Relaxed structures from a DFT study of the hcp Ru(10-10) / 6.9 C atoms per nm² / hcp Ru(10-10) junction

They can include metastable forms and reference structures, such as a clean host or a free molecule. Learned potentials proposed many of the starting structures, and made any amorphous part.

One of the parted halves (CRu50), relaxed in r2SCAN with the first 20 atoms held:
51
Lattice="6.8859 0 0 3.1518 8.3688 0 0 0 36" pbc="T T F"
Ru 5.824 0.837 6.5
Ru 3.7 2.511 6.5
Ru 1.576 4.184 6.5
Ru 6.338 5.858 6.5
Ru 4.214 7.532 6.5
Ru 3.443 0 7.281
Ru 1.319 1.674 7.281
Ru 6.081 3.348 7.281
Ru 3.957 5.021 7.281
Ru 8.719 6.695 7.281
Ru 0 0 8.842
Ru 4.762 1.674 8.842
Ru 2.638 3.348 8.842
Ru 7.4 5.021 8.842
Ru 5.276 6.695 8.842
Ru 2.381 0.837 9.623
Ru 7.143 2.511 9.623
Ru 5.019 4.184 9.623
Ru 2.895 5.858 9.623
Ru 7.657 7.532 9.623
Ru 5.824 0.837 11.184
Ru 3.699 2.508 11.186
Ru 8.461 4.185 11.19
Ru 6.339 5.859 11.191
Ru 4.214 7.535 11.186
Ru 3.449 0.001 11.96
Ru 1.313 1.674 11.96
Ru 6.079 3.344 11.97
Ru 3.957 5.022 11.955
Ru 8.72 6.699 11.97
Ru 2.649 3.34 13.517
Ru 7.399 5.022 13.53
Ru 5.263 6.704 13.516
Ru 6.883 0.01 13.562
Ru 4.764 1.665 13.562
Ru 2.38 0.837 14.324
Ru 7.15 2.508 14.329
Ru 5.02 4.196 14.32
Ru 2.892 5.848 14.32
Ru 7.648 7.535 14.329
Ru 5.824 0.837 15.873
Ru 3.725 2.512 15.873
Ru 1.663 4.118 15.871
Ru 6.252 5.923 15.87
Ru 4.19 7.53 15.872
Ru 3.45 0.071 16.551
Ru 1.312 1.604 16.551
Ru 6.14 3.427 16.593
Ru 3.957 5.022 16.566
Ru 8.661 6.617 16.593
C 7.397 5.02 17.183

One of the parted halves (C3Ru50), relaxed in r2SCAN with the first 20 atoms held:
53
Lattice="6.8859 0 0 3.1518 8.3688 0 0 0 36" pbc="T T F"
Ru 0.502 0.641 25.615
Ru 5.264 2.315 25.615
Ru 3.14 3.989 25.615
Ru 7.902 5.663 25.615
Ru 5.778 7.336 25.615
Ru 2.883 1.478 26.396
Ru 7.645 3.152 26.396
Ru 5.521 4.826 26.396
Ru 3.397 6.499 26.396
Ru 8.159 8.173 26.396
Ru 6.326 1.478 27.957
Ru 4.202 3.152 27.957
Ru 2.078 4.826 27.957
Ru 6.84 6.499 27.957
Ru 4.716 8.173 27.957
Ru 3.945 0.641 28.738
Ru 1.821 2.315 28.738
Ru 6.583 3.989 28.738
Ru 4.459 5.663 28.738
Ru 9.221 7.336 28.738
C 2.553 3.175 17.742
C 5.641 4.906 18.03
C 8.09 8.112 18.031
Ru 6.254 1.358 18.613
Ru 4.302 3.294 18.56
Ru 2.099 4.824 18.586
Ru 6.857 6.485 18.552
Ru 4.678 8.205 18.65
Ru 1.803 2.278 19.284
Ru 3.864 0.646 19.363
Ru 6.67 3.951 19.384
Ru 4.439 5.725 19.38
Ru 9.281 7.303 19.37
Ru 0.486 0.624 20.924
Ru 5.263 2.307 20.883
Ru 3.137 4.002 20.899
Ru 7.917 5.652 20.933
Ru 5.764 7.355 20.937
Ru 2.873 1.494 21.707
Ru 7.656 3.157 21.713
Ru 5.524 4.813 21.689
Ru 3.403 6.493 21.746
Ru 8.147 8.179 21.698
Ru 6.322 1.477 23.267
Ru 4.206 3.153 23.258
Ru 2.08 4.821 23.266
Ru 6.839 6.499 23.263
Ru 4.721 8.174 23.272
Ru 3.949 0.644 24.047
Ru 1.821 2.313 24.047
Ru 6.582 3.986 24.044
Ru 4.462 5.659 24.049
Ru 9.22 7.336 24.044

One of the parted halves (C3Ru50), relaxed in r2SCAN with the first 20 atoms held:
53
Lattice="6.8859 0 0 3.1518 8.3688 0 0 0 36" pbc="T T F"
Ru 5.824 0.837 6.5
Ru 3.7 2.511 6.5
Ru 1.576 4.184 6.5
Ru 6.338 5.858 6.5
Ru 4.214 7.532 6.5
Ru 3.443 0 7.281
Ru 1.319 1.674 7.281
Ru 6.081 3.348 7.281
Ru 3.957 5.021 7.281
Ru 8.719 6.695 7.281
Ru 0 0 8.842
Ru 4.762 1.674 8.842
Ru 2.638 3.348 8.842
Ru 7.4 5.021 8.842
Ru 5.276 6.695 8.842
Ru 2.381 0.837 9.623
Ru 7.143 2.511 9.623
Ru 5.019 4.184 9.623
Ru 2.895 5.858 9.623
Ru 7.657 7.532 9.623
Ru 5.824 0.838 11.191
Ru 3.697 2.508 11.19
Ru 1.577 4.184 11.194
Ru 6.335 5.861 11.188
Ru 4.215 7.534 11.194
Ru 1.324 1.675 11.97
Ru 6.076 3.347 11.965
Ru 3.958 5.022 11.975
Ru 8.717 6.699 11.971
Ru 6.591 8.368 11.98
Ru 4.771 1.659 13.531
Ru 2.65 3.342 13.539
Ru 7.392 5.028 13.492
Ru 5.273 6.708 13.548
Ru 10.026 8.365 13.524
Ru 7.16 2.528 14.313
Ru 5.032 4.166 14.302
Ru 2.879 5.87 14.304
Ru 7.66 7.518 14.338
Ru 2.381 0.845 14.354
Ru 3.782 2.505 15.875
Ru 8.406 4.215 15.866
Ru 6.362 5.792 15.858
Ru 4.128 7.568 15.852
Ru 5.844 0.872 15.954
Ru 1.392 1.793 16.626
Ru 6.119 3.315 16.587
Ru 3.942 5.035 16.686
Ru 8.701 6.696 16.651
Ru 6.497 8.225 16.676
C 2.706 3.408 17.208
C 5.156 6.617 17.207
C 8.245 8.342 17.495

One of the parted halves (CRu50), relaxed in r2SCAN with the first 20 atoms held:
51
Lattice="6.8859 0 0 3.1518 8.3688 0 0 0 36" pbc="T T F"
Ru 0.502 0.641 25.615
Ru 5.264 2.315 25.615
Ru 3.14 3.989 25.615
Ru 7.902 5.663 25.615
Ru 5.778 7.336 25.615
Ru 2.883 1.478 26.396
Ru 7.645 3.152 26.396
Ru 5.521 4.826 26.396
Ru 3.397 6.499 26.396
Ru 8.159 8.173 26.396
Ru 6.326 1.478 27.957
Ru 4.202 3.152 27.957
Ru 2.078 4.826 27.957
Ru 6.84 6.499 27.957
Ru 4.716 8.173 27.957
Ru 3.945 0.641 28.738
Ru 1.821 2.315 28.738
Ru 6.583 3.989 28.738
Ru 4.459 5.663 28.738
Ru 9.221 7.336 28.738
C 5.524 4.827 18.054
Ru 4.262 3.231 18.644
Ru 6.784 6.421 18.646
Ru 6.319 1.408 18.686
Ru 2.08 4.827 18.673
Ru 4.724 8.244 18.687
Ru 3.946 0.641 19.365
Ru 1.848 2.315 19.365
Ru 6.672 3.92 19.364
Ru 4.374 5.727 19.368
Ru 9.199 7.335 19.366
Ru 0.503 0.641 20.914
Ru 5.271 2.313 20.909
Ru 3.143 4 20.918
Ru 7.9 5.652 20.917
Ru 5.77 7.339 20.909
Ru 2.886 1.469 21.676
Ru 7.656 3.145 21.721
Ru 5.521 4.826 21.708
Ru 3.385 6.508 21.722
Ru 8.157 8.183 21.676
Ru 6.321 1.478 23.278
Ru 4.201 3.148 23.268
Ru 2.078 4.826 23.283
Ru 6.842 6.503 23.268
Ru 4.722 8.174 23.278
Ru 6.582 3.989 24.048
Ru 4.461 5.663 24.047
Ru 3.945 0.641 24.054
Ru 1.821 2.312 24.051
Ru 9.222 7.339 24.052

One of the parted halves (C2Ru50, net moment 3.9 μB), relaxed in r2SCAN with the first 20 atoms held:
52
Lattice="6.8859 0 0 3.1518 8.3688 0 0 0 36" pbc="T T F"
Ru 0.502 0.641 25.615
Ru 5.264 2.315 25.615
Ru 3.14 3.989 25.615
Ru 7.902 5.663 25.615
Ru 5.778 7.336 25.615
Ru 2.883 1.478 26.396
Ru 7.645 3.152 26.396
Ru 5.521 4.826 26.396
Ru 3.397 6.499 26.396
Ru 8.159 8.173 26.396
Ru 6.326 1.478 27.957
Ru 4.202 3.152 27.957
Ru 2.078 4.826 27.957
Ru 6.84 6.499 27.957
Ru 4.716 8.173 27.957
Ru 3.945 0.641 28.738
Ru 1.821 2.315 28.738
Ru 6.583 3.989 28.738
Ru 4.459 5.663 28.738
Ru 9.221 7.336 28.738
C 2.803 1.389 18.042
C 3.479 6.587 18.041
Ru 4.15 3.037 18.628
Ru 2.131 4.936 18.628
Ru 4.717 8.172 18.55
Ru 6.294 1.539 18.667
Ru 6.872 6.435 18.667
Ru 4.534 5.601 19.349
Ru 3.992 0.59 19.364
Ru 1.746 2.372 19.35
Ru 6.583 3.987 19.352
Ru 9.176 7.383 19.363
Ru 0.492 0.653 20.919
Ru 5.258 2.306 20.915
Ru 3.14 3.987 20.893
Ru 7.908 5.669 20.915
Ru 5.787 7.322 20.919
Ru 2.879 1.483 21.698
Ru 7.635 3.15 21.709
Ru 5.53 4.825 21.709
Ru 3.401 6.492 21.698
Ru 8.158 8.172 21.747
Ru 6.331 1.477 23.274
Ru 4.197 3.156 23.269
Ru 2.084 4.82 23.269
Ru 6.834 6.499 23.274
Ru 4.716 8.172 23.259
Ru 3.944 0.644 24.044
Ru 1.822 2.315 24.047
Ru 6.583 3.988 24.047
Ru 4.458 5.662 24.047
Ru 9.223 7.333 24.044
